Relaxed structures: amorphous SiO2/HfO2 with an oxide layer of 75% Sr and 25% Na

Each slab has the added oxide between SiO2 below and HfO2 above. Learned potentials melted, quenched and relaxed it. DFT then relaxed only its middle, for up to 12 steps.

A slab (Hf24Na2O103Si24Sr6), relaxed in r2SCAN:
159
Lattice="10.5 0 0 0 10.5 0 0 0 29" pbc="T T F"
O 7.074 5.351 5.423
O 8.519 3.264 5.493
O 4.987 6.878 5.582
O 9.658 9.838 5.614
O 0.181 1.954 5.762
O 0.359 4.674 5.774
O 10.15 7.222 5.785
O 5.812 2.971 5.861
O 3.707 4.437 5.897
O 2.232 6.563 5.852
O 7.643 7.976 5.863
Si 7.146 3.866 6.091
Si 6.57 6.749 6.073
Si 9.993 3.36 6.185
Si 3.713 6.039 6.245
Si 9.18 8.419 6.29
Si 0.029 0.477 6.413
Si 0.732 6.16 6.354
O 3.584 1.677 6.505
Si 4.358 3.107 6.594
O 1.559 10.446 6.622
Si 2.772 0.63 7.464
O 7.267 3.893 7.716
O 6.54 6.491 7.661
O 9.819 3.483 7.796
O 3.912 6.239 7.849
O 9.779 0.637 7.858
O 9.44 8.628 7.909
O 0.684 6.24 7.984
O 3.672 9.899 8.066
O 4.418 3.445 8.165
O 2.139 1.494 8.692
Si 8.556 4.02 8.67
Si 5.299 6.483 8.673
Si 9.726 9.904 8.934
O 8.817 5.601 8.993
O 5.104 7.958 9.313
Si 10.351 6.108 9.352
Si 3.849 9.004 9.428
Si 4.639 3.819 9.71
O 0.696 10.091 9.662
O 5.409 5.279 9.772
Si 1.16 1.151 9.949
O 2.534 8.167 9.854
O 8.585 9.714 9.997
O 10.214 1.826 10.147
O 8.29 3.433 10.135
O 10.474 7.509 10.226
O 3.173 3.921 10.409
O 0.399 5.012 10.423
O 5.417 2.701 10.593
O 4.197 10.047 10.61
Si 1.389 8.037 11.015
Si 9 2.346 11.112
O 7.801 1.243 11.282
O 1.965 1.654 11.293
O 6.586 9.325 11.396
Si 7.973 10.157 11.436
Si 2.615 3.111 11.701
O 1.801 6.674 11.889
Si 5.122 9.795 11.93
Si 0.789 5.377 11.998
Sr 8.241 7.183 11.995
O 1.249 9.19 12.096
Si 5.417 2.349 12.208
O 1.625 4.076 12.514
O 5.323 0.77 12.607
O 9.562 2.647 12.552
O 3.859 2.809 12.708
O 8.791 9.602 12.674
O 10.034 5.756 12.905
O 4.618 8.719 12.948
O 6.412 3.174 13.085
Sr 0.094 0.463 13.546
Na 5.152 4.988 13.495
O 7.14 6.222 13.731
Sr 8.39 4.172 13.988
Sr 2.548 8.396 14.001
O 3.614 6.404 14.564
Sr 5.763 7.682 14.918
Sr 3.705 1.609 15.277
O 1.253 1.86 15.274
O 0.738 9.282 15.361
O 1.489 4.95 15.529
Na 10.307 6.88 15.543
O 4.169 4.099 15.555
Si 3.079 5.322 15.588
O 4.165 9.475 15.73
O 9.233 3.343 16.299
Hf 0.781 3.278 16.448
O 9.278 5.742 17.246
O 3.284 5.827 17.166
Hf 0.876 9.729 17.218
O 6.203 2.968 17.31
O 6.395 8.256 17.269
O 9.52 0.346 17.359
O 2.721 0.356 17.409
O 2.801 3.04 17.37
O 6.259 5.497 17.373
O 6.224 0.235 17.505
Hf 7.925 4.232 17.631
Hf 4.504 9.551 17.636
Hf 4.574 4.15 17.689
O 9.815 8.374 17.712
O 2.048 8.273 17.933
Hf 7.971 9.434 17.917
O 0.648 2.72 18.458
Hf 2.666 1.671 18.91
Hf 6.192 1.653 18.934
Hf 9.598 6.735 18.904
Hf 2.77 6.758 18.918
Hf 6.202 6.862 18.884
Hf 9.698 1.499 18.999
O 8.077 2.749 19.006
O 4.479 7.977 18.955
O 4.476 2.766 19.2
O 7.893 7.994 19.301
O 0.919 0.301 19.4
O 4.412 0.297 19.388
O 7.942 5.443 19.407
O 4.483 5.462 19.393
O 0.943 5.888 19.354
O 7.922 0.229 19.462
O 2.688 1.446 21.072
O 6.193 1.443 21.071
O 9.691 1.446 21.075
O 2.687 6.697 21.073
O 6.192 6.693 21.069
O 9.693 6.694 21.069
O 2.691 4.168 21.268
O 6.191 4.166 21.262
O 9.692 4.166 21.27
O 2.69 9.419 21.27
O 6.192 9.415 21.265
O 9.69 9.417 21.265
Hf 0.939 0.033 21.557
Hf 4.442 0.031 21.554
Hf 7.941 0.033 21.555
Hf 0.942 5.283 21.557
Hf 4.441 5.282 21.553
Hf 7.942 5.281 21.551
Hf 2.691 2.695 22.657
Hf 6.191 2.695 22.654
Hf 9.69 2.695 22.661
Hf 2.69 7.945 22.658
Hf 6.191 7.943 22.654
Hf 9.69 7.944 22.655
O 0.941 1.4 23.032
O 4.44 1.399 23.026
O 7.941 1.4 23.031
O 0.939 6.65 23.032
O 4.443 6.648 23.027
O 7.942 6.649 23.024
O 0.941 3.843 23.084
O 4.442 3.84 23.08
O 7.937 3.843 23.082
O 0.938 9.093 23.082
O 4.442 9.09 23.081
O 7.94 9.091 23.082

A slab (Hf24Na2O103Si24Sr6), relaxed in r2SCAN:
159
Lattice="10.5 0 0 0 10.5 0 0 0 29" pbc="T T F"
O 1.726 0.815 5.289
O 8.563 4.352 5.342
O 8.873 7.211 5.422
O 9.904 9.843 5.41
O 4.494 1.259 5.488
O 7.326 1.817 5.613
O 9.898 2.016 5.647
O 2.766 3.223 5.67
O 5.592 3.574 5.894
Si 0.227 0.651 5.951
Si 2.967 1.622 5.981
Si 8.563 2.838 6.028
Si 8.208 5.837 5.998
O 6.58 5.995 5.951
Si 5.797 2.002 6.155
O 1.761 5.754 6.175
Si 9.53 8.482 6.237
Si 2.728 4.519 6.624
Si 5.654 4.928 6.759
O 0.451 7.987 6.792
O 4.114 5.325 6.885
Si 1.43 6.865 7.326
O 8.553 8.902 7.451
O 0.432 0.506 7.567
O 2.876 1.287 7.575
O 8.455 3.114 7.642
O 8.64 5.703 7.569
O 5.712 1.647 7.726
O 2.188 3.916 8.039
O 2.737 7.598 7.956
O 4.404 9.641 8.039
O 6.353 4.644 8.206
Si 7.969 4.474 8.416
Si 5.36 0.331 8.62
Si 1.719 0.686 8.55
O 0.811 6.047 8.578
Si 3.35 8.739 8.869
Si 8.082 9.222 8.948
O 6.681 10.021 8.869
O 2.121 9.755 9.228
Si 1.638 4.859 9.28
O 7.584 7.868 9.801
O 1.543 1.622 9.884
O 8.23 4.324 9.971
O 4.77 0.732 10.051
O 9.142 9.609 10.149
O 0.505 4.206 10.201
O 2.798 5.511 10.202
O 3.925 7.967 10.176
O 7.739 1.835 10.947
O 4.856 3.144 10.898
Si 3.693 6.589 11.054
Si 8.209 8.54 11.161
Si 8.053 3.402 11.278
O 5.107 5.808 11.326
Si 4.681 1.608 11.393
Si 1.7 1.637 11.521
Si 0.327 4.211 11.817
O 7.165 9.643 11.807
O 3.211 1.236 11.982
Si 5.289 4.317 11.965
O 0.594 0.643 12.146
Si 7.385 0.721 12.121
O 9.405 3.508 12.134
O 1.502 3.114 12.209
O 6.912 4.077 12.229
O 8.911 7.618 12.207
Sr 0.78 8.065 12.275
O 5.844 1.213 12.502
O 3.051 7.025 12.453
O 0.502 5.542 12.654
O 8.587 0.858 13.193
O 4.528 4.003 13.307
Si 10.197 0.55 13.563
Na 4.898 7.798 13.671
O 10.429 9.525 14.009
Sr 2.413 4.764 14.1
Sr 8.501 6.135 14.327
O 0.249 1.576 14.667
O 6.055 6.074 14.75
Sr 6.225 3.11 14.869
O 8.525 3.973 15.411
O 5.532 0.852 15.625
O 1.074 4.143 15.993
Hf 9.942 2.875 16.142
O 3.861 4.372 16.115
O 8.572 1.125 16.22
O 3.767 7.532 16.243
O 8.8 7.574 16.23
Hf 4.991 5.997 16.342
Sr 10.036 9.674 16.406
Sr 3.28 0.868 16.913
Hf 6.83 0.725 17.016
O 1.478 2.282 17.649
Hf 2.395 4.19 17.634
O 6.475 2.583 17.66
O 6.467 6.21 17.734
O 1.837 9.376 17.747
O 1.45 6.163 17.788
O 7.154 9.335 17.888
Na 7.782 4.27 17.971
Hf 8.184 7.463 18.042
O 9.563 3.113 18.105
Hf 2.846 7.635 18.07
O 4.971 0.431 18.426
O 3.893 5.726 18.407
O 3.792 2.984 18.617
O 9.96 0.474 18.827
O 8.995 5.794 18.873
O 9.893 8.164 18.865
O 4.446 8.088 19.236
Hf 0.357 2.258 19.294
Hf 5.485 2.433 19.371
Hf 0.293 6.136 19.44
Hf 5.497 6.139 19.537
Hf 5.894 9.534 19.497
Hf 0.699 9.624 19.486
O 1.289 4.278 19.709
O 6.34 4.299 19.896
O 1.739 0.779 20.038
O 6.795 0.808 20.045
O 1.702 7.711 19.961
O 6.905 7.675 19.964
O 0.359 2.517 21.602
O 5.608 2.517 21.608
O 0.357 6.019 21.604
O 5.606 6.02 21.609
O 0.356 9.517 21.603
O 5.605 9.518 21.609
O 2.887 2.518 21.802
O 8.136 2.519 21.806
O 2.885 6.018 21.803
O 8.134 6.021 21.806
O 2.884 9.519 21.803
O 8.133 9.519 21.806
Hf 1.773 0.769 22.086
Hf 7.022 0.769 22.094
Hf 1.774 4.267 22.087
Hf 7.024 4.269 22.093
Hf 1.772 7.768 22.087
Hf 7.02 7.77 22.096
Hf 4.359 2.517 23.193
Hf 9.611 2.518 23.19
Hf 4.357 6.017 23.193
Hf 9.61 6.019 23.19
Hf 4.356 9.518 23.193
Hf 9.609 9.518 23.19
O 0.404 0.769 23.558
O 3.212 0.769 23.616
O 5.653 0.768 23.566
O 8.464 0.769 23.619
O 0.405 4.266 23.558
O 3.213 4.268 23.617
O 5.654 4.268 23.563
O 8.465 4.271 23.618
O 0.404 7.769 23.561
O 3.212 7.768 23.615
O 5.652 7.768 23.568
O 8.465 7.77 23.619

A slab (Hf24Na2O103Si24Sr6), relaxed in r2SCAN:
159
Lattice="10.5 0 0 0 10.5 0 0 0 29" pbc="T T F"
O 0.976 9.902 5.35
O 9.453 1.031 5.358
O 2.692 1.472 5.37
O 3.424 9.337 5.543
O 3.265 4.152 5.593
O 4.354 6.725 5.616
O 9.105 8.671 5.556
O 8.498 3.562 5.739
Si 9.963 10.041 5.869
O 0.69 3.065 5.988
O 5.934 4.643 6.028
Si 2.359 10.477 5.965
Si 2.338 2.895 6.12
O 8.193 6.123 6.083
Si 9.647 2.476 6.153
Si 4.397 5.188 6.231
Si 4.208 8.184 6.363
Si 7.524 4.675 6.468
O 5.645 8.907 6.641
Si 8.807 7.499 6.69
O 9.979 10.101 7.491
O 2.252 0.192 7.597
O 10.143 7.243 7.553
O 9.347 2.107 7.716
O 2.799 2.696 7.677
O 3.351 7.867 7.716
O 7.481 0.161 7.843
O 3.961 5.355 7.799
O 7.769 8.031 7.796
Si 6.704 9.219 7.826
O 7.533 4.379 8.054
Si 9.003 0.622 8.273
Si 2.952 1.328 8.541
Si 3.072 6.487 8.551
O 1.5 6.109 8.685
O 4.458 0.77 8.805
Si 0.026 6.636 8.989
Na 6.337 2.328 9.063
O 9.736 5.239 9.245
O 5.902 9.147 9.188
Si 8.295 4.611 9.529
O 8.987 0.637 9.856
O 2.199 1.5 9.933
Si 5.058 10.246 9.974
O 3.457 6.773 10.111
O 10.399 7.705 10.144
O 8.361 3.124 10.188
O 7.468 5.567 10.462
O 6.005 0.75 10.802
O 4.047 9.365 10.867
Si 9.009 1.831 10.972
O 5.787 7.324 11.034
O 0.887 9.984 10.98
Si 4.252 7.715 11.221
Si 1.348 0.999 11.255
O 0.05 2.03 11.356
Si 0.109 8.632 11.518
Si 6.68 6.181 11.781
O 9.134 9.109 11.973
O 8.039 1.472 12.199
Si 6.628 0.665 12.366
O 5.891 5.044 12.529
O 2.207 1.233 12.568
O 0.871 7.802 12.598
Sr 2.024 5.857 12.736
O 7.698 7.026 12.73
O 3.745 7.556 12.703
O 6.769 9.591 12.744
Si 8.075 8.591 13.105
O 5.552 1.309 13.316
Sr 3.967 9.875 13.669
O 0.908 3.974 13.934
Sr 5.109 3.521 14.116
Hf 1.286 1.896 14.394
O 10.355 0.808 14.62
O 8.467 8.673 14.622
O 3.131 4.839 14.841
O 2.926 0.937 15.098
Si 1.586 4.514 15.368
Na 8.734 0.232 15.996
O 0.979 5.87 15.998
Sr 8.992 6.909 16.114
O 1.458 3.088 16.182
O 5.163 9.905 16.32
O 5.418 2.749 16.363
Hf 4.271 1.135 16.575
Sr 3.961 6.303 16.612
O 10.335 7.758 17.828
O 7.863 8.451 17.773
Sr 1.126 9.768 17.831
O 2.72 1.252 17.943
O 10.348 1.266 17.892
O 7.869 4.215 17.902
O 2.594 7.704 17.946
O 7.631 1.001 17.96
O 2.609 4.725 18.023
O 10.494 4.493 18.129
O 5.263 1.045 18.349
Hf 1.042 2.775 18.319
Hf 6.406 2.888 18.304
O 5.403 4.987 18.306
O 5.419 7.622 18.279
Hf 6.334 9.711 18.273
Hf 1.018 6.226 18.399
Si 5.887 6.315 19.144
Hf 8.975 1.027 19.515
Hf 8.954 8.134 19.487
Hf 8.966 4.439 19.561
Hf 3.73 1.007 19.716
O 4.811 2.898 19.725
Hf 3.655 4.513 19.699
Hf 3.556 8.092 19.681
O 4.801 9.666 19.693
O 10.005 9.787 19.665
O 9.912 6.288 19.803
O 10.079 2.752 19.879
O 7.322 6.317 19.883
O 2.271 2.806 20.029
O 2.344 9.798 20.031
O 7.452 9.75 20.027
O 7.502 2.776 20.053
O 2.158 6.3 20.105
O 4.694 6.314 20.256
O 3.339 1.043 21.731
O 8.59 1.042 21.733
O 3.339 4.537 21.729
O 8.588 4.539 21.734
O 3.337 8.042 21.726
O 8.586 8.04 21.732
O 0.811 1.046 21.927
O 6.061 1.038 21.921
O 0.809 4.541 21.925
O 6.06 4.535 21.926
O 0.809 8.042 21.927
O 6.059 8.037 21.923
Hf 1.929 2.793 22.215
Hf 7.179 2.787 22.214
Hf 1.923 6.291 22.21
Hf 7.175 6.287 22.214
Hf 1.925 9.793 22.213
Hf 7.176 9.788 22.213
Hf 4.593 1.037 23.314
Hf 9.842 1.042 23.318
Hf 4.59 4.535 23.315
Hf 9.841 4.539 23.318
Hf 4.588 8.036 23.312
Hf 9.838 8.04 23.317
O 0.49 2.793 23.744
O 3.298 2.791 23.69
O 5.74 2.784 23.739
O 8.547 2.791 23.691
O 0.486 6.289 23.739
O 3.294 6.292 23.682
O 5.735 6.285 23.738
O 8.543 6.293 23.689
O 0.486 9.792 23.738
O 3.295 9.788 23.686
O 5.737 9.787 23.736
O 8.544 9.791 23.689

A slab (Hf24Na2O103Si24Sr6), relaxed in r2SCAN:
159
Lattice="10.5 0 0 0 10.5 0 0 0 29" pbc="T T F"
O 9.097 1.572 5.255
O 8.231 4.339 5.344
O 7.171 6.848 5.346
O 8.261 9.441 5.401
O 0.413 10.182 5.645
Si 9.341 0.075 5.907
Si 8.939 3.014 6.047
O 5.529 4.785 6.016
Si 7.1 5.345 6.026
Si 7.196 8.347 6.033
O 3.192 10.084 5.996
O 5.653 8.899 6.051
O 5.599 0.946 6.23
O 2.897 3.779 6.469
O 10.487 3.394 6.558
Si 4.717 10.113 6.616
Si 1.708 10.411 6.628
O 1.726 1.472 7.067
O 7.702 2.66 7.071
Si 1.526 3.075 7.132
Si 4.393 4.19 7.074
Si 6.295 1.896 7.368
O 9.164 0.213 7.524
O 7.541 5.536 7.585
O 7.702 8.119 7.563
O 5.116 2.912 7.77
O 1.435 9.415 7.885
O 4.487 10.1 8.225
O 4.138 5.215 8.307
Si 7.386 6.855 8.529
O 6.744 0.899 8.559
O 1.603 3.578 8.665
Si 8.28 0.438 8.845
O 5.848 6.997 9.028
O 3.31 8.215 9.365
Si 1.929 9.082 9.4
O 9.294 1.404 9.643
Si 4.892 5.792 9.594
O 8.425 6.701 9.728
Si 4.296 9.488 9.68
O 9.693 3.93 9.826
O 0.931 5.887 9.83
Si 0.779 4.271 9.865
O 8.033 9.713 9.904
O 5.848 4.601 10.097
O 2.838 10.357 10.224
O 0.837 8.432 10.362
Si 9.059 2.652 10.614
O 5.499 9.489 10.69
O 7.481 2.806 10.787
O 3.979 6.22 10.815
Si 0.78 6.938 11.053
O 1.329 3.689 11.245
Si 7.113 9.494 11.238
Si 6.689 4.074 11.345
O 3.899 2.001 11.372
Si 8.284 6.683 11.352
O 7.31 7.914 11.697
O 7.695 5.252 11.836
O 9.847 6.803 11.842
Si 2.951 0.74 11.855
O 9.695 2.475 12.081
O 1.471 1.282 12.217
O 1.877 6.659 12.194
Si 3.425 6.066 12.357
Si 0.77 2.749 12.48
O 7.223 10.356 12.542
Si 4.222 3.035 12.634
O 5.786 3.585 12.588
O 3.416 4.46 12.651
O 3.423 10.11 12.823
O 4.351 6.811 13.389
Sr 5.329 8.934 13.715
O 3.826 2.221 13.91
O 0.904 3.465 13.864
Sr 10.344 5.678 14.244
Na 5.974 5.397 14.325
O 7.938 6.486 14.299
Sr 8.435 0.405 15.02
O 1.992 6.116 15.038
Sr 2.684 0.478 15.368
Sr 2.878 3.804 15.479
O 9.473 8.91 15.486
O 6.652 8.951 15.721
O 0.038 1.355 15.81
Hf 8.155 7.532 15.862
O 3.969 8.851 15.91
O 4.561 5.572 16.223
Hf 3.205 7.01 16.201
O 4.119 1.944 16.583
O 9.708 6.377 16.586
Hf 5.556 8.982 17.484
O 6.734 0.256 17.602
Hf 0.21 1.991 17.618
O 6.879 7.074 17.593
Sr 0.229 9.006 17.576
O 1.701 0.423 17.687
O 9.553 3.647 17.66
O 1.632 3.727 17.662
O 1.729 6.901 17.676
O 6.129 3.651 17.77
Hf 0.049 5.295 18.009
Hf 5.355 1.794 18.065
Hf 5.508 5.457 18.118
O 4.289 7.446 18.197
O 4.341 10.271 18.439
O 9.374 0.896 18.534
O 8.943 8.807 19.026
O 3.845 5.161 19.202
Na 7.97 3.647 19.311
Hf 7.806 0.081 19.379
Hf 2.683 0.311 19.376
O 3.867 2.108 19.433
O 9.28 5.853 19.355
Hf 2.721 7.01 19.433
Hf 2.567 3.609 19.459
Hf 7.874 7.198 19.476
O 1.844 8.885 19.733
O 6.477 8.898 19.744
O 1.298 1.961 19.829
O 1.377 5.418 19.843
O 6.634 1.706 19.851
O 6.497 5.639 19.861
O 2.522 0.165 21.518
O 7.774 0.173 21.525
O 2.525 3.669 21.52
O 7.775 3.663 21.525
O 2.524 7.167 21.524
O 7.773 7.167 21.524
O 5.246 0.168 21.714
O 10.495 0.167 21.714
O 5.247 3.666 21.718
O 10.497 3.668 21.716
O 5.247 7.166 21.719
O 10.495 7.168 21.718
Hf 1.111 1.918 22
Hf 6.364 1.917 22.011
Hf 1.112 5.418 22.006
Hf 6.361 5.416 22.008
Hf 1.111 8.917 22.004
Hf 6.361 8.918 22.006
Hf 3.775 0.166 23.104
Hf 9.027 0.167 23.109
Hf 3.774 3.665 23.106
Hf 9.027 3.666 23.109
Hf 3.776 7.166 23.108
Hf 9.026 7.167 23.108
O 2.481 1.918 23.474
O 4.922 1.915 23.532
O 7.732 1.92 23.488
O 10.175 1.916 23.529
O 2.481 5.417 23.481
O 4.922 5.415 23.532
O 7.732 5.418 23.481
O 10.173 5.417 23.532
O 2.481 8.921 23.479
O 4.922 8.916 23.53
O 7.731 8.921 23.479
O 10.173 8.917 23.532

A slab (Hf24Na2O103Si24Sr6), relaxed in r2SCAN:
159
Lattice="10.5 0 0 0 10.5 0 0 0 29" pbc="T T F"
O 8.393 4.509 5.225
O 8.244 7.063 5.215
O 7.973 9.884 5.3
O 0.347 5.81 5.436
O 7.394 2.097 5.567
O 5.726 4.216 5.7
O 3.001 4.612 5.729
Si 9.213 5.822 5.752
O 9.852 1.128 5.904
Si 7.237 3.66 6.004
Si 8.248 0.815 6.076
O 0.649 3.451 6.147
Si 8.273 8.459 6.057
Si 1.443 4.853 6.24
O 4.195 2.248 6.337
Si 4.308 3.884 6.424
O 9.821 8.393 6.493
Si 0.405 1.994 6.784
O 1.873 1.411 7.034
O 1.326 9.439 7.303
Si 3.43 1.327 7.424
O 9.158 5.789 7.378
O 7.431 8.527 7.472
O 3.8 10.243 7.529
O 7.784 0.582 7.63
O 7.485 3.846 7.617
O 1.698 5.361 7.77
Si 0.031 8.687 7.896
O 4.382 4.26 8.027
O 3.086 7.684 8.091
O 10.147 2.132 8.179
Si 2.68 9.255 8.151
Si 8.338 4.94 8.475
Si 7.905 9.722 8.511
Si 1.965 6.646 8.71
O 0.535 7.417 8.767
O 9.495 9.501 8.84
O 3.798 1.893 8.896
Si 4.488 3.302 9.348
O 7.237 5.81 9.304
O 9.479 4.334 9.425
Si 9.779 2.731 9.668
O 2.429 9.58 9.744
O 7.231 9.717 9.945
O 5.909 3.062 10.057
O 8.311 2.246 10.21
O 2.254 6.19 10.189
O 4.891 8.889 10.389
O 3.556 3.908 10.532
O 0.376 2.38 10.729
Si 6.774 5.883 10.854
Si 3.445 9.241 10.996
Si 7.167 2.924 11.14
Si 6.377 8.944 11.092
Na 0.025 8.983 11.154
O 5.199 5.774 11.287
O 7.062 7.425 11.322
O 7.449 4.569 11.579
Si 2.005 6.649 11.737
Sr 2.276 2.33 11.88
Si 4.131 4.697 11.89
O 2.947 7.988 11.861
O 3.331 0.023 12.001
O 0.548 6.959 12.209
O 6.992 2.173 12.517
O 2.831 5.466 12.523
O 6.27 9.61 12.505
O 4.593 3.614 12.931
O 0.965 9.865 13.095
Si 2.449 10.28 13.492
Sr 5.352 0.933 13.915
O 2.579 1.278 14.088
Sr 5.839 7.78 14.084
Na 10.093 0.928 14.15
O 3.527 9.283 14.247
Sr 6.756 3.905 14.306
Sr 0.007 7.835 14.471
O 8.112 8.1 14.756
O 6.188 5.807 15.476
O 10.359 2.615 15.586
O 6.561 10.102 15.662
O 5.119 2.646 15.837
Si 7.942 9.276 15.824
O 0.86 6.142 15.876
O 9.325 10.123 15.87
Sr 2.309 2.887 16.025
O 1.373 9.458 15.962
Hf 3.239 8.942 16.235
O 5.085 8.045 16.428
O 7.801 3.163 16.474
Si 9.374 2.827 16.817
O 3.998 10.417 17.232
Hf 6.075 6.365 17.319
O 7.712 8.665 17.39
Hf 0.193 10.227 17.409
Hf 5.999 2.844 17.516
O 1.668 1.097 17.701
Hf 1.091 6.322 17.709
O 2.677 7.659 17.741
O 9.388 1.466 17.784
O 9.867 4.028 17.833
O 10.394 8.137 17.817
O 2.3 4.665 17.892
Hf 5.846 9.553 17.926
O 6.614 0.934 18.098
O 5.266 4.745 18.178
O 7.891 6.188 18.255
O 4.329 2.482 18.75
O 5.327 7.612 18.835
Hf 3.064 0.892 19.094
Hf 8.852 8.001 19.112
Hf 8.8 4.71 19.32
Hf 8.167 0.923 19.357
O 7.582 2.955 19.373
Hf 3.33 4.174 19.436
O 9.798 10.066 19.377
O 10.359 6.07 19.502
Hf 3.501 8.183 19.549
O 4.586 9.959 19.549
O 1.971 9.698 19.701
O 7.33 9.509 19.807
O 2.165 2.588 20.045
O 2.683 6.413 20.126
O 7.956 6.913 20.719
O 10.193 8.107 20.93
O 9.693 3.963 21.063
O 4.577 4.474 21.198
O 7.208 1.093 21.307
O 9.915 1.197 21.336
O 7.105 4.54 21.317
O 4.644 7.944 21.322
Hf 0.502 10.005 21.272
O 4.594 1.095 21.358
O 1.823 4.567 21.541
Hf 1.153 6.563 21.524
Hf 6.084 2.821 21.694
Hf 6.19 6.354 21.724
Hf 0.752 2.765 21.801
O 1.895 0.908 21.865
Hf 5.991 10.034 22.036
O 1.916 8.512 22.071
Hf 8.766 7.776 22.395
O 6.79 8.303 22.525
Hf 8.677 4.468 22.719
O 10.069 6.2 22.731
Hf 3.37 4.57 22.843
O 9.505 9.675 22.834
Hf 8.544 1.155 22.872
Hf 3.47 1.291 23.004
Hf 3.611 7.917 22.98
O 4.717 2.891 23.234
O 7.438 2.907 23.202
O 7.639 6.142 23.221
O 4.796 6.183 23.243
O 2.341 6.326 23.285
O 9.913 2.824 23.353
O 2.24 2.9 23.406
O 4.171 9.872 23.429
O 6.928 0.211 23.611

A slab (Hf24Na2O103Si24Sr6), relaxed in r2SCAN:
159
Lattice="10.5 0 0 0 10.5 0 0 0 29" pbc="T T F"
O 4.413 2.258 5.286
O 3.94 5.146 5.336
O 2.058 3.404 5.475
O 4.41 7.723 5.59
O 2.868 0.084 5.747
O 1.858 6.798 5.746
O 5.436 10.142 5.678
Si 3.628 3.621 5.82
O 9.622 7.086 5.794
Si 4.308 0.776 6.035
O 0.536 1.276 5.984
O 7.02 7.79 5.952
Si 3.434 6.524 6.072
Si 5.616 8.594 6.241
O 0.703 9.109 6.165
O 10.113 3.799 6.316
Si 0.883 2.815 6.404
O 7.891 5.193 6.425
Si 0.564 7.515 6.422
Si 8.194 6.815 6.546
Si 1.424 10.497 6.483
O 8.135 2.381 7.137
Si 8.693 3.921 7.089
O 3.928 3.719 7.409
O 4.317 1.161 7.627
O 3.536 6.479 7.682
O 1.507 2.741 7.92
O 5.439 8.671 7.858
O 0.491 7.145 8.019
O 1.609 0.13 8.105
O 8.406 7.182 8.126
O 6.822 0.281 8.155
Si 7.302 1.797 8.421
Si 4.563 2.6 8.364
O 6.127 2.892 8.461
O 8.848 4.271 8.65
Si 1.221 1.483 8.908
Si 6.03 9.64 9.009
Si 9.74 7.282 9.065
O 10.165 1.56 9.296
Si 3.749 6.485 9.275
O 5.304 6.624 9.8
O 9.637 8.657 9.805
O 4.176 2.475 9.898
O 3.258 5.048 9.87
O 7.816 1.78 9.957
O 2.832 7.593 10.051
Si 8.75 4.729 10.173
O 9.651 6.089 10.242
O 1.902 1.49 10.379
O 5.906 9.598 10.521
Si 9.289 1.954 10.601
O 7.216 4.963 10.603
O 9.442 3.536 11.04
Si 3.25 2.033 11.13
Si 6.074 6.02 11.128
Si 3.313 4.883 11.485
Si 2.358 7.588 11.626
O 9.617 1.027 11.867
O 2.838 3.417 11.931
O 4.87 5.177 11.953
Sr 9.069 8.142 11.951
O 2.25 5.968 12.089
O 1.086 8.418 12.059
O 3.752 0.967 12.154
O 6.795 6.954 12.198
O 3.67 8.108 12.477
Sr 1.529 0.181 13.042
Sr 5.806 10.319 12.979
Si 8.831 0.815 13.388
O 8.29 9.796 13.355
O 7.521 1.75 13.482
Si 3.468 8.191 14.099
O 10.068 1.093 14.396
Sr 6.344 5.828 14.421
O 3.531 9.786 14.406
Sr 0.704 5.43 14.649
O 2.139 7.406 14.618
O 4.64 7.433 14.927
O 8.641 5.221 15.183
O 2.999 1.709 15.739
Sr 7.119 2.293 15.765
O 2.764 4.914 15.817
O 5.87 10.469 15.971
Na 0.737 1.709 16.175
O 5.532 4.155 16.217
Hf 3.203 6.803 16.434
Hf 3.907 10.486 16.383
Hf 3.635 3.353 16.759
Si 8.859 5.139 16.795
O 2.749 8.856 16.783
O 10.449 5.105 17.038
O 8.055 3.88 17.48
O 4.745 1.526 17.634
O 7.989 6.317 17.566
O 7.998 1.266 17.741
O 4.733 6.481 17.672
O 1.694 6.798 17.758
O 1.185 0.315 17.967
Na 9.448 10.194 17.965
Hf 6.437 10.347 18.044
O 1.964 3.318 18.084
Hf 6.2 4.942 18.193
O 4.848 9.21 18.279
Hf 1.506 8.816 18.449
O 4.41 3.993 18.565
O 7.624 8.947 18.566
O 10.138 8.353 18.838
Hf 1.066 5.162 18.907
Hf 1.164 1.822 19.342
Hf 8.438 2.455 19.325
O 10.243 3.385 19.252
Hf 8.482 7.35 19.335
Hf 4.368 7.521 19.445
Hf 4.842 2.278 19.513
O 6.635 3.48 19.55
O 6.395 6.356 19.747
O 6.354 0.879 19.824
O 9.943 5.937 19.829
O 2.827 8.691 19.805
O 9.844 0.955 19.87
O 3.04 1.297 19.883
O 2.878 5.935 19.852
O 1.193 2.112 21.498
O 4.694 2.11 21.496
O 8.195 2.11 21.496
O 1.193 7.363 21.506
O 4.693 7.361 21.501
O 8.198 7.359 21.504
O 1.196 4.837 21.698
O 4.694 4.836 21.697
O 8.197 4.834 21.696
O 1.196 10.085 21.695
O 4.696 10.084 21.693
O 8.2 10.083 21.696
Hf 2.946 0.699 21.981
Hf 6.448 0.697 21.98
Hf 9.947 0.699 21.983
Hf 6.447 5.948 21.987
Hf 2.945 5.951 21.989
Hf 9.946 5.95 21.99
Hf 1.195 3.363 23.084
Hf 4.695 3.36 23.082
Hf 8.196 3.36 23.082
Hf 1.196 8.615 23.088
Hf 4.696 8.613 23.085
Hf 8.198 8.613 23.087
O 6.446 2.068 23.45
O 2.948 2.068 23.452
O 9.943 2.067 23.455
O 2.944 4.509 23.512
O 6.446 4.509 23.51
O 9.946 4.508 23.512
O 2.951 7.319 23.461
O 6.443 7.32 23.455
O 9.944 7.317 23.464
O 2.945 9.761 23.508
O 6.448 9.761 23.507
O 9.948 9.759 23.511
